Relaxed structures from a DFT study of the reaction GaCl2* → GaCl* + Cl* (decomposition of an adsorbed fragment; the group's Cl moves to a surface Si atom that is three or more bonds from its site, and its Ga atom bonds to a surface Si atom that is two bonds from its site) at the two atoms of one dimer (Si-GaCl2 and Si-Cl) on otherwise clean Si(001)-2×1

They can include metastable forms and reference structures, such as a clean host or a free molecule. Learned potentials proposed many of the starting structures, and made any amorphous part.

A slab (Cl3GaH32Si112), relaxed in r2SCAN+rVV10 with the first 64 atoms held:
148
Lattice="15.3748 0 0 0 15.3748 0 0 0 25" pbc="T T F"
H 1.922 0.789 6
H 5.766 0.789 6
H 9.609 0.789 6
H 13.453 0.789 6
H 1.922 3.055 6
H 5.766 3.055 6
H 9.609 3.055 6
H 13.453 3.055 6
H 1.922 4.633 6
H 5.766 4.633 6
H 9.609 4.633 6
H 13.453 4.633 6
H 1.922 6.899 6
H 5.766 6.899 6
H 9.609 6.899 6
H 13.453 6.899 6
H 1.922 8.476 6
H 5.766 8.476 6
H 9.609 8.476 6
H 13.453 8.476 6
H 1.922 10.742 6
H 5.766 10.742 6
H 9.609 10.742 6
H 13.453 10.742 6
H 1.922 12.32 6
H 5.766 12.32 6
H 9.609 12.32 6
H 13.453 12.32 6
H 1.922 14.586 6
H 5.766 14.586 6
H 9.609 14.586 6
H 13.453 14.586 6
Si 1.922 1.922 6.968
Si 5.766 1.922 6.968
Si 9.609 1.922 6.968
Si 13.453 1.922 6.968
Si 1.922 5.766 6.968
Si 5.766 5.766 6.968
Si 9.609 5.766 6.968
Si 13.453 5.766 6.968
Si 1.922 9.609 6.968
Si 5.766 9.609 6.968
Si 9.609 9.609 6.968
Si 13.453 9.609 6.968
Si 1.922 13.453 6.968
Si 5.766 13.453 6.968
Si 9.609 13.453 6.968
Si 13.453 13.453 6.968
Si 0 1.922 8.327
Si 3.844 1.922 8.327
Si 7.687 1.922 8.327
Si 11.531 1.922 8.327
Si 0 5.766 8.327
Si 3.844 5.766 8.327
Si 7.687 5.766 8.327
Si 11.531 5.766 8.327
Si 0 9.609 8.327
Si 3.844 9.609 8.327
Si 7.687 9.609 8.327
Si 11.531 9.609 8.327
Si 0 13.453 8.327
Si 3.844 13.453 8.327
Si 7.687 13.453 8.327
Si 11.531 13.453 8.327
Si 3.879 0 9.688
Si 7.656 0.011 9.71
Si 11.568 0.009 9.694
Si 15.335 -0.001 9.674
Si 3.871 3.838 9.668
Si 7.639 3.84 9.668
Si 11.595 3.832 9.677
Si 15.357 3.837 9.685
Si 3.86 7.694 9.685
Si 7.628 7.692 9.682
Si 11.587 7.696 9.665
Si 15.342 7.69 9.667
Si 3.882 11.528 9.685
Si 7.641 11.528 9.689
Si 11.558 11.526 9.711
Si 15.346 11.532 9.695
Si 9.615 3.834 10.897
Si 9.621 7.736 10.893
Si 1.91 15.368 10.938
Si 9.624 0.037 10.995
Si 1.936 3.853 10.957
Si 1.899 7.69 10.952
Si 1.933 11.517 10.959
Si 9.582 11.521 10.983
Si 5.75 3.838 11.106
Si 13.477 3.829 11.141
Si 5.739 7.71 11.139
Si 13.465 7.693 11.111
Si 5.763 11.515 11.145
Si 13.457 15.363 11.133
Si 13.458 11.522 11.158
Si 5.763 15.369 11.16
Si 9.642 5.785 12.124
Si 1.915 1.914 12.256
Si 9.582 2.001 12.349
Si 1.932 5.769 12.278
Si 1.921 9.603 12.287
Si 9.55 9.581 12.323
Si 1.917 13.453 12.266
Si 9.598 13.465 12.296
Si 5.719 1.936 12.544
Si 5.69 5.759 12.482
Si 13.545 5.771 12.503
Si 13.491 1.901 12.552
Si 5.731 9.611 12.59
Si 13.496 9.587 12.553
Si 5.741 13.435 12.555
Si 13.471 13.453 12.56
Si 7.798 5.762 13.522
Si 11.472 5.787 13.634
Si 0.133 1.809 13.816
Si 11.478 1.77 13.85
Si 3.709 2.034 13.807
Si 3.705 5.726 13.796
Si 0.141 5.907 13.838
Si 0.126 9.455 13.844
Si 11.441 9.528 13.772
Si 3.691 9.649 13.809
Si 3.722 13.329 13.814
Si 7.765 13.335 13.816
Si 0.122 13.549 13.813
Si 11.43 13.525 13.806
Si 7.711 2.002 13.858
Si 7.757 9.636 13.876
Si 10.65 3.811 14.512
Si 1.001 3.861 14.527
Si 0.989 11.501 14.53
Si 2.858 15.366 14.543
Si 10.502 11.515 14.553
Si 8.646 15.356 14.575
Si 8.325 7.56 14.945
Si 10.724 7.597 14.939
Si 8.342 3.997 15.007
Si 3.088 7.683 14.971
Si 3.222 3.873 15.224
Si 3.205 11.499 15.236
Si 8.298 11.51 15.244
Si 10.877 15.335 15.25
Si 0.662 7.679 15.348
Si 0.636 15.365 15.272
Ga 7.863 5.846 16.641
Cl 4.115 7.655 16.798
Cl 11.477 7.497 16.875
Cl 6.931 5.669 18.549

A slab (Cl3GaH32Si112), relaxed in r2SCAN+rVV10 with the first 64 atoms held:
148
Lattice="15.3748 0 0 0 15.3748 0 0 0 25" pbc="T T F"
H 1.922 0.789 6
H 5.766 0.789 6
H 9.609 0.789 6
H 13.453 0.789 6
H 1.922 3.055 6
H 5.766 3.055 6
H 9.609 3.055 6
H 13.453 3.055 6
H 1.922 4.633 6
H 5.766 4.633 6
H 9.609 4.633 6
H 13.453 4.633 6
H 1.922 6.899 6
H 5.766 6.899 6
H 9.609 6.899 6
H 13.453 6.899 6
H 1.922 8.476 6
H 5.766 8.476 6
H 9.609 8.476 6
H 13.453 8.476 6
H 1.922 10.742 6
H 5.766 10.742 6
H 9.609 10.742 6
H 13.453 10.742 6
H 1.922 12.32 6
H 5.766 12.32 6
H 9.609 12.32 6
H 13.453 12.32 6
H 1.922 14.586 6
H 5.766 14.586 6
H 9.609 14.586 6
H 13.453 14.586 6
Si 1.922 1.922 6.968
Si 5.766 1.922 6.968
Si 9.609 1.922 6.968
Si 13.453 1.922 6.968
Si 1.922 5.766 6.968
Si 5.766 5.766 6.968
Si 9.609 5.766 6.968
Si 13.453 5.766 6.968
Si 1.922 9.609 6.968
Si 5.766 9.609 6.968
Si 9.609 9.609 6.968
Si 13.453 9.609 6.968
Si 1.922 13.453 6.968
Si 5.766 13.453 6.968
Si 9.609 13.453 6.968
Si 13.453 13.453 6.968
Si 0 1.922 8.327
Si 3.844 1.922 8.327
Si 7.687 1.922 8.327
Si 11.531 1.922 8.327
Si 0 5.766 8.327
Si 3.844 5.766 8.327
Si 7.687 5.766 8.327
Si 11.531 5.766 8.327
Si 0 9.609 8.327
Si 3.844 9.609 8.327
Si 7.687 9.609 8.327
Si 11.531 9.609 8.327
Si 0 13.453 8.327
Si 3.844 13.453 8.327
Si 7.687 13.453 8.327
Si 11.531 13.453 8.327
Si 3.865 0.001 9.692
Si 7.627 0.003 9.693
Si 11.533 0.004 9.696
Si 3.897 3.837 9.674
Si 7.662 3.843 9.678
Si 11.599 3.837 9.674
Si 15.364 3.841 9.681
Si 3.858 7.692 9.679
Si 7.635 7.687 9.681
Si 11.57 7.696 9.671
Si 15.324 7.691 9.677
Si 3.904 11.53 9.685
Si 7.669 11.531 9.692
Si 11.577 11.525 9.698
Si 15.352 11.531 9.689
Si 15.31 15.372 9.678
Si 1.952 3.839 10.944
Si 9.639 3.832 10.916
Si 1.897 7.684 10.944
Si 9.607 7.709 10.918
Si 1.948 11.526 10.944
Si 1.889 15.37 10.937
Si 9.569 0.022 10.981
Si 9.62 11.52 10.979
Si 5.777 3.827 11.125
Si 13.486 3.84 11.129
Si 5.736 7.697 11.125
Si 13.443 7.7 11.129
Si 5.792 11.533 11.148
Si 13.473 11.528 11.149
Si 13.422 15.366 11.134
Si 5.744 0.007 11.16
Si 9.697 5.77 12.178
Si 1.909 1.913 12.266
Si 9.547 1.963 12.306
Si 1.94 5.761 12.271
Si 1.917 9.604 12.273
Si 9.607 9.584 12.305
Si 1.916 13.45 12.266
Si 9.597 13.459 12.295
Si 13.462 1.915 12.531
Si 5.738 5.762 12.493
Si 13.501 5.77 12.516
Si 5.763 1.932 12.58
Si 5.748 9.605 12.557
Si 13.45 9.608 12.561
Si 5.76 13.453 12.564
Si 13.446 13.453 12.558
Si 7.842 5.769 13.558
Si 11.47 5.771 13.724
Si 0.098 1.801 13.805
Si 3.72 2.026 13.803
Si 11.422 1.962 13.759
Si 3.749 5.653 13.812
Si 0.125 5.877 13.799
Si 0.105 9.49 13.812
Si 7.761 9.538 13.841
Si 3.726 9.714 13.811
Si 11.409 9.67 13.803
Si 3.727 13.345 13.808
Si 11.42 13.346 13.828
Si 0.103 13.554 13.805
Si 7.783 13.561 13.832
Si 7.777 1.905 13.882
Si 0.98 3.835 14.523
Si 0.987 11.523 14.54
Si 2.839 15.373 14.541
Si 2.863 7.678 14.554
Si 8.704 11.548 14.577
Si 10.491 15.355 14.559
Si 10.858 7.683 14.938
Si 8.379 3.947 14.98
Si 10.78 3.889 14.956
Si 8.462 7.575 14.98
Si 10.921 11.507 15.244
Si 8.284 0.022 15.26
Si 3.194 3.839 15.254
Si 0.633 7.679 15.278
Si 3.21 11.531 15.269
Si 0.614 15.366 15.271
Ga 7.61 5.794 16.41
Cl 11.574 3.848 16.875
Cl 11.617 7.662 16.87
Cl 5.559 5.967 17.111

A slab (Cl3GaH32Si112), relaxed in r2SCAN+rVV10 with the first 64 atoms held:
148
Lattice="15.3748 0 0 0 15.3748 0 0 0 25" pbc="T T F"
H 1.922 0.789 6
H 5.766 0.789 6
H 9.609 0.789 6
H 13.453 0.789 6
H 1.922 3.055 6
H 5.766 3.055 6
H 9.609 3.055 6
H 13.453 3.055 6
H 1.922 4.633 6
H 5.766 4.633 6
H 9.609 4.633 6
H 13.453 4.633 6
H 1.922 6.899 6
H 5.766 6.899 6
H 9.609 6.899 6
H 13.453 6.899 6
H 1.922 8.476 6
H 5.766 8.476 6
H 9.609 8.476 6
H 13.453 8.476 6
H 1.922 10.742 6
H 5.766 10.742 6
H 9.609 10.742 6
H 13.453 10.742 6
H 1.922 12.32 6
H 5.766 12.32 6
H 9.609 12.32 6
H 13.453 12.32 6
H 1.922 14.586 6
H 5.766 14.586 6
H 9.609 14.586 6
H 13.453 14.586 6
Si 1.922 1.922 6.968
Si 5.766 1.922 6.968
Si 9.609 1.922 6.968
Si 13.453 1.922 6.968
Si 1.922 5.766 6.968
Si 5.766 5.766 6.968
Si 9.609 5.766 6.968
Si 13.453 5.766 6.968
Si 1.922 9.609 6.968
Si 5.766 9.609 6.968
Si 9.609 9.609 6.968
Si 13.453 9.609 6.968
Si 1.922 13.453 6.968
Si 5.766 13.453 6.968
Si 9.609 13.453 6.968
Si 13.453 13.453 6.968
Si 0 1.922 8.327
Si 3.844 1.922 8.327
Si 7.687 1.922 8.327
Si 11.531 1.922 8.327
Si 0 5.766 8.327
Si 3.844 5.766 8.327
Si 7.687 5.766 8.327
Si 11.531 5.766 8.327
Si 0 9.609 8.327
Si 3.844 9.609 8.327
Si 7.687 9.609 8.327
Si 11.531 9.609 8.327
Si 0 13.453 8.327
Si 3.844 13.453 8.327
Si 7.687 13.453 8.327
Si 11.531 13.453 8.327
Si 3.873 0 9.691
Si 15.316 0.004 9.676
Si 3.907 3.844 9.686
Si 7.672 3.843 9.698
Si 11.574 3.849 9.701
Si 15.353 3.844 9.692
Si 3.86 7.682 9.676
Si 7.635 7.688 9.682
Si 11.569 7.679 9.67
Si 15.329 7.684 9.673
Si 3.894 11.538 9.671
Si 7.654 11.533 9.673
Si 11.593 11.539 9.672
Si 15.364 11.535 9.677
Si 7.641 15.367 9.703
Si 11.533 15.368 9.7
Si 1.895 0.011 10.933
Si 1.952 3.849 10.945
Si 9.61 7.633 10.922
Si 1.9 7.686 10.942
Si 1.949 11.536 10.942
Si 9.629 11.545 10.912
Si 9.623 3.842 10.989
Si 9.585 15.361 11.01
Si 13.428 0.025 11.129
Si 13.471 3.85 11.149
Si 5.735 7.668 11.124
Si 13.448 7.665 11.118
Si 13.483 11.541 11.119
Si 5.769 11.552 11.122
Si 5.749 0.006 11.162
Si 5.789 3.84 11.151
Si 9.662 9.596 12.152
Si 1.919 1.925 12.271
Si 9.59 1.919 12.336
Si 1.92 5.77 12.278
Si 9.602 5.772 12.32
Si 1.937 9.612 12.264
Si 9.534 13.392 12.336
Si 1.911 13.464 12.257
Si 5.718 9.611 12.478
Si 13.523 9.604 12.486
Si 13.488 13.47 12.512
Si 5.776 1.927 12.579
Si 13.44 1.93 12.563
Si 5.76 5.766 12.562
Si 13.441 5.77 12.563
Si 5.751 13.451 12.57
Si 7.813 9.6 13.551
Si 11.49 9.56 13.677
Si 0.1 1.824 13.801
Si 7.8 1.892 13.842
Si 3.735 2.036 13.81
Si 11.43 2.09 13.85
Si 3.735 5.659 13.814
Si 11.407 5.689 13.812
Si 7.779 5.76 13.831
Si 0.1 5.882 13.808
Si 0.128 9.494 13.797
Si 3.74 9.718 13.808
Si 3.713 13.357 13.798
Si 11.481 13.508 13.79
Si 0.108 13.584 13.803
Si 7.746 13.506 13.889
Si 2.835 0.013 14.54
Si 0.984 3.853 14.539
Si 0.976 11.541 14.514
Si 10.598 11.516 14.523
Si 10.465 0.092 14.559
Si 2.862 7.689 14.553
Si 10.822 7.689 14.927
Si 8.426 7.766 14.934
Si 8.471 3.838 15.023
Si 8.292 11.442 14.988
Si 8.259 0.015 15.236
Si 3.188 11.54 15.243
Si 0.61 0.016 15.274
Si 3.205 3.846 15.269
Si 10.887 3.89 15.28
Si 0.63 7.691 15.277
Ga 7.636 9.518 16.409
Cl 7.552 3.867 16.896
Cl 11.563 7.83 16.865
Cl 5.596 9.496 17.146

A slab (Cl3GaH32Si112), relaxed in r2SCAN+rVV10 with the first 64 atoms held:
148
Lattice="15.3748 0 0 0 15.3748 0 0 0 25" pbc="T T F"
H 1.922 0.789 6
H 5.766 0.789 6
H 9.609 0.789 6
H 13.453 0.789 6
H 1.922 3.055 6
H 5.766 3.055 6
H 9.609 3.055 6
H 13.453 3.055 6
H 1.922 4.633 6
H 5.766 4.633 6
H 9.609 4.633 6
H 13.453 4.633 6
H 1.922 6.899 6
H 5.766 6.899 6
H 9.609 6.899 6
H 13.453 6.899 6
H 1.922 8.476 6
H 5.766 8.476 6
H 9.609 8.476 6
H 13.453 8.476 6
H 1.922 10.742 6
H 5.766 10.742 6
H 9.609 10.742 6
H 13.453 10.742 6
H 1.922 12.32 6
H 5.766 12.32 6
H 9.609 12.32 6
H 13.453 12.32 6
H 1.922 14.586 6
H 5.766 14.586 6
H 9.609 14.586 6
H 13.453 14.586 6
Si 1.922 1.922 6.968
Si 5.766 1.922 6.968
Si 9.609 1.922 6.968
Si 13.453 1.922 6.968
Si 1.922 5.766 6.968
Si 5.766 5.766 6.968
Si 9.609 5.766 6.968
Si 13.453 5.766 6.968
Si 1.922 9.609 6.968
Si 5.766 9.609 6.968
Si 9.609 9.609 6.968
Si 13.453 9.609 6.968
Si 1.922 13.453 6.968
Si 5.766 13.453 6.968
Si 9.609 13.453 6.968
Si 13.453 13.453 6.968
Si 0 1.922 8.327
Si 3.844 1.922 8.327
Si 7.687 1.922 8.327
Si 11.531 1.922 8.327
Si 0 5.766 8.327
Si 3.844 5.766 8.327
Si 7.687 5.766 8.327
Si 11.531 5.766 8.327
Si 0 9.609 8.327
Si 3.844 9.609 8.327
Si 7.687 9.609 8.327
Si 11.531 9.609 8.327
Si 0 13.453 8.327
Si 3.844 13.453 8.327
Si 7.687 13.453 8.327
Si 11.531 13.453 8.327
Si 3.87 0.001 9.685
Si 7.634 0.009 9.697
Si 11.546 0.007 9.699
Si 3.885 3.837 9.674
Si 7.648 3.84 9.672
Si 11.603 3.835 9.671
Si 15.371 3.84 9.678
Si 3.85 7.693 9.68
Si 7.624 7.687 9.678
Si 11.577 7.698 9.672
Si 15.331 7.692 9.673
Si 3.892 11.529 9.69
Si 7.663 11.53 9.698
Si 11.576 11.524 9.705
Si 15.353 11.531 9.693
Si 15.325 15.372 9.676
Si 9.632 3.828 10.897
Si 9.606 7.729 10.903
Si 1.902 15.369 10.936
Si 9.585 0.021 10.988
Si 1.945 3.852 10.958
Si 1.892 7.691 10.952
Si 1.94 11.519 10.959
Si 9.617 11.516 10.989
Si 5.764 3.828 11.12
Si 13.491 3.841 11.123
Si 5.73 7.702 11.123
Si 13.453 7.707 11.127
Si 13.438 15.358 11.133
Si 5.746 0.002 11.155
Si 5.783 11.524 11.151
Si 13.472 11.519 11.158
Si 9.649 5.772 12.14
Si 1.918 1.913 12.257
Si 9.531 1.982 12.324
Si 1.936 5.77 12.277
Si 1.918 9.605 12.287
Si 9.594 9.58 12.329
Si 1.917 13.455 12.265
Si 9.597 13.458 12.309
Si 13.514 1.914 12.519
Si 5.695 5.762 12.48
Si 13.549 5.772 12.501
Si 5.745 1.927 12.568
Si 5.713 9.602 12.567
Si 13.469 9.6 12.581
Si 5.744 13.45 12.557
Si 13.469 13.449 12.563
Si 7.799 5.764 13.531
Si 11.493 5.822 13.66
Si 0.135 1.81 13.816
Si 11.486 1.892 13.773
Si 3.717 2.026 13.804
Si 3.711 5.728 13.795
Si 0.144 5.907 13.836
Si 0.119 9.467 13.843
Si 3.688 9.649 13.808
Si 11.411 9.644 13.816
Si 3.722 13.338 13.812
Si 11.438 13.334 13.828
Si 0.123 13.549 13.813
Si 7.765 13.55 13.824
Si 7.746 1.887 13.886
Si 7.729 9.529 13.85
Si 1.002 3.863 14.527
Si 10.568 3.879 14.491
Si 1.001 11.504 14.532
Si 10.451 15.319 14.55
Si 2.845 15.369 14.547
Si 8.681 11.536 14.578
Si 10.792 7.657 14.945
Si 8.267 3.963 14.995
Si 8.39 7.53 14.971
Si 3.092 7.682 14.971
Si 3.224 3.869 15.211
Si 3.219 11.504 15.234
Si 10.9 11.496 15.226
Si 8.253 0.01 15.262
Si 0.666 7.686 15.334
Si 0.621 15.365 15.279
Ga 7.867 5.812 16.648
Cl 4.118 7.657 16.798
Cl 11.521 7.502 16.887
Cl 6.923 5.683 18.554

A slab (Cl3GaH32Si112), relaxed in r2SCAN+rVV10 with the first 64 atoms held:
148
Lattice="15.3748 0 0 0 15.3748 0 0 0 25" pbc="T T F"
H 1.922 0.789 6
H 5.766 0.789 6
H 9.609 0.789 6
H 13.453 0.789 6
H 1.922 3.055 6
H 5.766 3.055 6
H 9.609 3.055 6
H 13.453 3.055 6
H 1.922 4.633 6
H 5.766 4.633 6
H 9.609 4.633 6
H 13.453 4.633 6
H 1.922 6.899 6
H 5.766 6.899 6
H 9.609 6.899 6
H 13.453 6.899 6
H 1.922 8.476 6
H 5.766 8.476 6
H 9.609 8.476 6
H 13.453 8.476 6
H 1.922 10.742 6
H 5.766 10.742 6
H 9.609 10.742 6
H 13.453 10.742 6
H 1.922 12.32 6
H 5.766 12.32 6
H 9.609 12.32 6
H 13.453 12.32 6
H 1.922 14.586 6
H 5.766 14.586 6
H 9.609 14.586 6
H 13.453 14.586 6
Si 1.922 1.922 6.968
Si 5.766 1.922 6.968
Si 9.609 1.922 6.968
Si 13.453 1.922 6.968
Si 1.922 5.766 6.968
Si 5.766 5.766 6.968
Si 9.609 5.766 6.968
Si 13.453 5.766 6.968
Si 1.922 9.609 6.968
Si 5.766 9.609 6.968
Si 9.609 9.609 6.968
Si 13.453 9.609 6.968
Si 1.922 13.453 6.968
Si 5.766 13.453 6.968
Si 9.609 13.453 6.968
Si 13.453 13.453 6.968
Si 0 1.922 8.327
Si 3.844 1.922 8.327
Si 7.687 1.922 8.327
Si 11.531 1.922 8.327
Si 0 5.766 8.327
Si 3.844 5.766 8.327
Si 7.687 5.766 8.327
Si 11.531 5.766 8.327
Si 0 9.609 8.327
Si 3.844 9.609 8.327
Si 7.687 9.609 8.327
Si 11.531 9.609 8.327
Si 0 13.453 8.327
Si 3.844 13.453 8.327
Si 7.687 13.453 8.327
Si 11.531 13.453 8.327
Si 3.865 -0.001 9.694
Si 15.311 0.002 9.678
Si 3.904 3.845 9.687
Si 7.669 3.844 9.693
Si 11.577 3.85 9.698
Si 15.353 3.844 9.688
Si 3.859 7.682 9.68
Si 7.635 7.688 9.682
Si 11.569 7.679 9.671
Si 15.325 7.685 9.677
Si 3.898 11.537 9.675
Si 7.662 11.532 9.678
Si 11.598 11.537 9.673
Si 15.364 11.533 9.681
Si 7.626 15.372 9.694
Si 11.532 15.37 9.696
Si 1.887 0.006 10.939
Si 1.948 3.849 10.946
Si 1.898 7.691 10.945
Si 9.607 7.666 10.918
Si 1.952 11.536 10.945
Si 9.638 11.542 10.916
Si 9.62 3.855 10.979
Si 9.568 15.352 10.981
Si 13.423 0.008 11.132
Si 13.473 3.848 11.147
Si 5.737 7.677 11.128
Si 13.444 7.676 11.128
Si 5.777 11.548 11.127
Si 13.486 11.534 11.127
Si 5.792 3.841 11.151
Si 5.744 15.368 11.163
Si 9.696 9.605 12.177
Si 1.912 1.926 12.269
Si 9.598 1.916 12.294
Si 1.916 5.771 12.275
Si 9.607 5.791 12.306
Si 1.94 9.614 12.272
Si 9.546 13.412 12.306
Si 1.908 13.461 12.268
Si 5.739 9.613 12.495
Si 13.502 9.605 12.515
Si 13.463 13.459 12.527
Si 5.76 1.922 12.568
Si 13.447 1.922 12.554
Si 5.75 5.769 12.56
Si 13.45 5.768 12.558
Si 5.763 13.443 12.583
Si 7.843 9.606 13.56
Si 11.471 9.603 13.721
Si 0.098 1.822 13.808
Si 7.786 1.815 13.834
Si 3.723 2.03 13.809
Si 11.423 2.028 13.821
Si 3.726 5.663 13.813
Si 11.411 5.707 13.801
Si 7.764 5.834 13.845
Si 0.103 5.885 13.814
Si 0.125 9.498 13.801
Si 3.749 9.723 13.814
Si 3.719 13.351 13.805
Si 11.424 13.412 13.755
Si 0.095 13.571 13.806
Si 7.778 13.467 13.884
Si 2.831 0.003 14.54
Si 0.981 3.852 14.543
Si 0.982 11.539 14.523
Si 10.5 0.02 14.557
Si 8.715 3.827 14.578
Si 2.862 7.699 14.556
Si 10.859 7.693 14.938
Si 8.461 7.8 14.982
Si 8.383 11.426 14.983
Si 10.785 11.486 14.953
Si 10.936 3.867 15.242
Si 0.608 0.007 15.27
Si 3.204 3.845 15.266
Si 0.632 7.696 15.279
Si 3.195 11.538 15.257
Si 8.294 15.351 15.255
Ga 7.615 9.581 16.417
Cl 11.618 7.716 16.87
Cl 11.594 11.529 16.865
Cl 5.566 9.422 17.126
